Relaxed structures: Fm-3m LaN(100) on I4/mmm Sr2ZnN2(001)

1 cell of LaN(100) on 1 of Sr2ZnN2(001), with [01-1] along [010]; the film is strained by +2.7% and +2.7% in the plane and −1.4% along its normal. The learned potential PET-MAD placed the film on the substrate, for up to three pairs of terminations. DFT then relaxed up to 6 Å on each side of the interface, with the rest of the substrate held and the rest of the film rigid, and the same atoms of each slab alone.

The interface (9 La, 17 N, 8 Sr and 4 Zn atoms), relaxed in r2SCAN+rVV10:
38
Lattice="3.8412 0 0 0 3.8412 0 0 0 60.48" pbc="T T F"
Sr 0.005 0.002 7.144
N 1.924 1.92 7.434
Zn 1.922 1.922 9.254
N 1.92 1.92 11.078
Sr 3.837 0 11.26
Sr 1.921 1.921 13.604
N 0 0 13.8
Zn 0 0 15.627
N 0 0 17.453
Sr 1.921 1.921 17.649
Sr 0 0 19.996
N 1.921 1.921 20.192
Zn 1.921 1.921 22.019
N 1.921 1.921 23.845
Sr 0 0 24.041
Sr 1.923 1.92 26.374
N 0.002 3.838 26.576
Zn 0.008 0.003 28.393
N 0.013 0.001 30.215
Sr 1.931 1.903 30.352
La 0.007 3.73 32.841
N 1.942 2.107 32.898
N 0.02 0.109 35.391
La 1.923 1.807 35.404
N 1.926 1.882 38.001
La 0.006 3.803 38.001
La 1.926 1.882 40.61
N 0.006 3.803 40.61
N 1.926 1.882 43.22
La 0.006 3.803 43.22
La 1.926 1.882 45.829
N 0.006 3.803 45.829
N 1.926 1.882 48.438
La 0.006 3.803 48.438
La 1.926 1.907 50.983
N 0.001 3.81 51.041
N 1.916 1.594 53.383
La 0.005 0.049 53.473

The strained slab of Fm-3m LaN(100) alone (9 La and 9 N atoms), relaxed in r2SCAN+rVV10:
18
Lattice="3.8412 0 0 0 3.8412 0 0 0 33.6" pbc="T T F"
La 0.111 3.83 6.462
N 1.643 1.908 6.596
N 0.01 3.831 8.902
La 1.983 1.907 8.968
N 1.936 1.909 11.582
La 0.015 3.829 11.582
La 1.936 1.909 14.191
N 0.015 3.829 14.191
N 1.936 1.909 16.8
La 0.015 3.829 16.8
La 1.936 1.909 19.41
N 0.015 3.829 19.41
N 1.936 1.909 22.019
La 0.015 3.829 22.019
La 1.936 1.934 24.564
N 0.011 3.837 24.622
N 1.926 1.621 26.964
La 0.014 0.075 27.054
